Relaxed structures: Fm-3m Na2Se(110) on R-3m Ba3As2O8(01-12)

4 cells of Na2Se(110) on 3 of Ba3As2O8(01-12), with [1-10] along [20-2-1]; the film is strained by +4.6% and +0.4% in the plane and −1.5% along its normal. The learned potential PET-MAD placed the film on the substrate, for up to three pairs of terminations. DFT then relaxed up to 6 Å on each side of the interface, with the rest of the substrate held and the rest of the film rigid, and the same atoms of each slab alone.

The interface (24 As, 36 Ba, 64 Na, 96 O and 32 Se atoms), relaxed in r2SCAN+rVV10:
252
Lattice="5.7519 7.8091 0 -11.5038 7.8091 0 0 0 50.4" pbc="T T F"
O -5.755 6.041 7.257
O -0.003 6.041 7.257
O -5.755 13.851 7.257
Ba -2.878 5.348 7.775
Ba 2.874 5.348 7.775
Ba -2.878 13.157 7.775
O -0.009 1.013 8.038
O -5.761 8.822 8.038
O -0.009 8.822 8.038
As -5.756 7.21 8.475
As -0.004 7.21 8.475
As -5.756 15.02 8.475
O -4.305 3.78 9.339
O -1.448 3.78 9.339
O 1.447 3.78 9.339
O -7.2 11.589 9.339
O -4.305 11.589 9.339
O -1.448 11.589 9.339
O -10.097 6.942 9.451
O -7.161 6.939 9.456
O -4.345 6.942 9.451
O -1.409 6.939 9.456
O 1.406 6.942 9.451
O 4.342 6.939 9.456
Ba -8.626 9.29 9.497
Ba -2.874 9.29 9.497
Ba 2.878 9.29 9.497
As 0 3.589 10.208
As -5.752 11.398 10.208
As 0 11.398 10.208
O 0.002 2.083 10.982
O -5.75 9.892 10.982
O 0.002 9.892 10.982
Ba -2.875 5.319 11.322
Ba 2.877 5.319 11.322
Ba -2.875 13.129 11.322
O -5.754 4.791 11.426
O -0.002 4.791 11.426
O -5.754 12.6 11.426
O -8.628 8.066 11.871
O -2.876 8.066 11.871
O 2.876 8.066 11.871
Ba -5.751 7.519 12.004
Ba 0.001 7.519 12.004
Ba -5.751 15.328 12.004
O -2.875 2.972 12.362
O -8.627 10.781 12.362
O -2.875 10.781 12.362
As -8.628 9.261 13.084
As -2.876 9.261 13.084
As 2.876 9.261 13.084
O -7.24 5.877 13.788
O -4.264 5.877 13.788
O -1.488 5.877 13.788
O 1.488 5.877 13.788
O 4.264 5.877 13.788
O -4.264 13.686 13.788
Ba 0 3.573 13.922
Ba -5.752 11.382 13.922
Ba 0 11.382 13.922
O -1.488 1.268 14.055
O -10.016 9.078 14.055
O -7.24 9.078 14.055
O -4.264 9.078 14.055
O -1.488 9.078 14.055
O 1.488 9.078 14.055
As -2.876 5.693 14.76
As 2.876 5.693 14.76
As -2.876 13.502 14.76
O -2.876 4.159 15.481
O 2.876 4.159 15.481
O -2.876 11.969 15.481
Ba -5.752 7.438 15.775
Ba 0 7.438 15.775
Ba -5.752 15.247 15.775
O -8.628 6.899 15.964
O -2.876 6.899 15.964
O 2.876 6.899 15.964
O 0 2.364 16.388
O -5.752 10.173 16.388
O 0 10.173 16.388
Ba -8.628 9.634 16.577
Ba -2.876 9.634 16.577
Ba 2.876 9.634 16.577
O -5.752 5.104 16.871
O 0 5.104 16.871
O -5.752 12.913 16.871
As 0 3.571 17.592
As -5.752 11.38 17.592
As 0 11.38 17.592
O -10.116 7.995 18.297
O -7.14 7.995 18.297
O -4.364 7.995 18.297
O -1.388 7.995 18.297
O 1.388 7.995 18.297
O 4.364 7.995 18.297
Ba -2.876 5.691 18.43
Ba 2.876 5.691 18.43
Ba -2.876 13.5 18.43
O -4.364 3.387 18.564
O -1.388 3.387 18.564
O 1.388 3.387 18.564
O -7.14 11.196 18.564
O -4.364 11.196 18.564
O -1.388 11.196 18.564
As 0 0.002 19.269
As -5.752 7.811 19.269
As 0 7.811 19.269
O -5.788 6.295 19.991
O -0.01 6.285 19.987
O -5.746 14.107 20.006
Ba -8.613 9.562 20.3
Ba -2.86 9.556 20.317
Ba 2.859 9.559 20.278
O 0.015 1.206 20.476
O -5.744 9.006 20.48
O -0.013 9.007 20.46
O 2.907 4.436 20.884
O -2.905 4.493 20.902
O -2.975 12.315 20.933
Ba -5.751 3.942 21.062
Ba 0.001 3.946 21.114
Ba -5.753 11.754 21.107
O 2.898 7.164 21.242
O -8.74 7.235 21.428
O -2.915 7.217 21.385
As 2.884 5.682 22.04
As -2.909 5.692 22.109
As -2.895 13.511 22.127
O 1.464 10.055 22.654
O -1.464 10.161 22.686
Ba -11.477 7.809 22.845
O -7.188 10.122 22.754
O -1.554 2.144 22.892
Ba -5.733 7.808 22.896
Ba -0.043 7.765 22.859
O -4.313 5.522 23.036
O -1.481 5.473 22.987
O 1.478 5.478 22.967
O -7.201 5.556 22.991
O -7.224 13.356 23.016
O 1.548 2.261 23.073
O -4.194 10.014 23.066
O -4.224 13.34 23.193
As 2.732 9.755 23.751
As -8.461 9.928 23.875
As -2.676 9.885 23.861
O 2.496 8.182 24.32
O -2.344 8.336 24.434
O -8.259 8.398 24.573
Ba -5.639 3.937 24.698
Ba -0.47 3.945 24.829
Na 2.865 5.774 24.872
Ba -5.505 11.586 24.899
O -3.129 3.102 24.971
Na -8.491 6.157 24.973
O -2.556 11.163 24.963
O -8.243 11.098 25.08
Na -3.196 7.143 26.268
Na 2.294 8.417 26.639
Na -7.181 8.529 26.799
Se -0.733 1.646 26.904
Na 1.978 2.741 26.868
Se -6.662 5.822 26.941
Se 1.252 5.651 27.011
Se -4.596 9.444 26.953
Na -2.317 11.118 27.282
Na -0.179 3.886 28.673
Se 0.086 9.736 28.908
Na -2.848 2.687 28.969
Na 3.214 4.948 29.038
Se -2.561 5.64 29.076
Na -8.454 6.566 29.1
Na -2.877 8.549 29.148
Se -5.479 13.379 29.099
Na 0.315 0.537 29.173
Na -5.37 4.823 29.153
Na 0.05 6.95 29.154
Se -8.487 9.617 29.228
Na -5.711 10.589 29.224
Se -1.25 1.801 31.483
Na 1.609 2.777 31.483
Na -1.232 4.734 31.483
Se -7.002 5.706 31.483
Se 1.625 5.706 31.483
Na -4.143 6.681 31.483
Na 4.484 6.681 31.483
Na -6.984 8.638 31.483
Na 1.644 8.638 31.483
Se -4.127 9.61 31.483
Na -1.268 10.586 31.483
Na -4.108 12.543 31.483
Na 0.206 0.829 33.83
Na -2.705 2.777 33.83
Na -5.546 4.734 33.83
Na 3.082 4.734 33.83
Se -2.689 5.706 33.83
Na -8.457 6.681 33.83
Na 0.171 6.681 33.83
Na -2.67 8.638 33.83
Se -8.44 9.61 33.83
Se 0.187 9.61 33.83
Na -5.581 10.586 33.83
Se -5.564 13.515 33.83
Se -1.25 1.801 36.176
Na 1.609 2.777 36.177
Na -1.232 4.734 36.176
Se -7.002 5.706 36.176
Se 1.625 5.706 36.176
Na -4.143 6.681 36.177
Na 4.484 6.681 36.177
Na -6.984 8.638 36.176
Na 1.644 8.638 36.176
Se -4.127 9.61 36.176
Na -1.268 10.586 36.177
Na -4.108 12.543 36.176
Na 0.206 0.829 38.523
Na -2.705 2.777 38.524
Na -5.546 4.734 38.523
Na 3.082 4.734 38.523
Se -2.689 5.706 38.523
Na -8.457 6.681 38.524
Na 0.171 6.681 38.524
Na -2.67 8.638 38.523
Se -8.44 9.61 38.523
Se 0.187 9.61 38.523
Na -5.581 10.586 38.524
Se -5.564 13.515 38.523
Se -1.252 1.803 40.941
Na 1.612 2.78 40.851
Na -1.24 4.733 40.851
Se -7.004 5.708 40.941
Se 1.624 5.708 40.941
Na -4.14 6.684 40.851
Na 4.488 6.684 40.851
Na -6.992 8.637 40.851
Na 1.636 8.637 40.851
Se -4.128 9.612 40.941
Na -1.264 10.589 40.851
Na -4.116 12.542 40.851
Na 0.364 0.755 43.133
Na -2.866 2.859 43.135
Na -5.388 4.659 43.133
Na 3.239 4.659 43.133
Se -2.686 5.71 43.126
Na -8.617 6.764 43.135
Na 0.01 6.764 43.135
Na -2.512 8.564 43.133
Se -8.438 9.614 43.126
Se 0.19 9.614 43.126
Na -5.742 10.668 43.135
Se -5.562 13.519 43.126

The strained slab of Fm-3m Na2Se(110) alone (64 Na and 32 Se atoms), relaxed in r2SCAN+rVV10:
96
Lattice="5.7519 7.8091 0 -11.5038 7.8091 0 0 0 30.24" pbc="T T F"
Se -1.269 1.802 6.998
Na 1.429 2.856 6.988
Na -1.095 4.656 6.99
Se -7.021 5.706 6.998
Se 1.607 5.706 6.998
Na -4.323 6.761 6.988
Na 4.304 6.761 6.988
Na -6.846 8.561 6.99
Na 1.781 8.561 6.99
Se -4.145 9.611 6.998
Na -1.447 10.665 6.988
Na -3.971 12.465 6.99
Se -2.709 5.705 9.183
Se -8.461 9.609 9.183
Se 0.166 9.609 9.183
Se -5.585 13.514 9.183
Na 0.179 0.825 9.272
Na -2.721 2.776 9.272
Na -5.572 4.73 9.272
Na 3.055 4.73 9.272
Na -8.473 6.681 9.272
Na 0.155 6.681 9.272
Na -2.696 8.634 9.272
Na -5.597 10.585 9.272
Se -1.271 1.798 11.6
Na 1.588 2.773 11.6
Na -1.252 4.73 11.6
Se -7.023 5.702 11.6
Se 1.605 5.702 11.6
Na -4.164 6.678 11.6
Na 4.464 6.678 11.6
Na -7.004 8.635 11.6
Na 1.624 8.635 11.6
Se -4.147 9.607 11.6
Na -1.288 10.582 11.6
Na -4.128 12.539 11.6
Na 0.186 0.826 13.947
Na -2.726 2.773 13.947
Na -5.566 4.73 13.947
Na 3.062 4.73 13.947
Se -2.709 5.702 13.946
Na -8.478 6.678 13.947
Na 0.15 6.678 13.947
Na -2.69 8.635 13.947
Se -8.461 9.607 13.946
Se 0.167 9.607 13.946
Na -5.602 10.582 13.947
Se -5.585 13.511 13.946
Se -1.271 1.798 16.293
Na 1.588 2.773 16.294
Na -1.252 4.73 16.293
Se -7.023 5.702 16.293
Se 1.605 5.702 16.293
Na -4.164 6.678 16.294
Na 4.464 6.678 16.294
Na -7.004 8.635 16.293
Na 1.624 8.635 16.293
Se -4.147 9.607 16.293
Na -1.288 10.582 16.294
Na -4.128 12.539 16.293
Na 0.186 0.826 18.64
Na -2.726 2.773 18.641
Na -5.566 4.73 18.64
Na 3.062 4.73 18.64
Se -2.709 5.702 18.64
Na -8.478 6.678 18.641
Na 0.15 6.678 18.641
Na -2.69 8.635 18.64
Se -8.461 9.607 18.64
Se 0.167 9.607 18.64
Na -5.602 10.582 18.641
Se -5.585 13.511 18.64
Na 1.592 2.776 20.968
Na -1.26 4.729 20.968
Na -4.16 6.681 20.968
Na 4.468 6.681 20.968
Na -7.012 8.634 20.968
Na 1.616 8.634 20.968
Na -1.284 10.585 20.968
Na -4.136 12.538 20.968
Se -1.272 1.8 21.058
Se -7.024 5.704 21.058
Se 1.604 5.704 21.058
Se -4.148 9.609 21.058
Se -2.707 5.706 23.242
Se -8.459 9.611 23.242
Se 0.169 9.611 23.242
Se -5.583 13.515 23.242
Na 0.343 0.751 23.25
Na -2.886 2.856 23.252
Na -5.409 4.656 23.25
Na 3.219 4.656 23.25
Na -8.638 6.76 23.252
Na -0.01 6.76 23.252
Na -2.533 8.56 23.25
Na -5.762 10.665 23.252
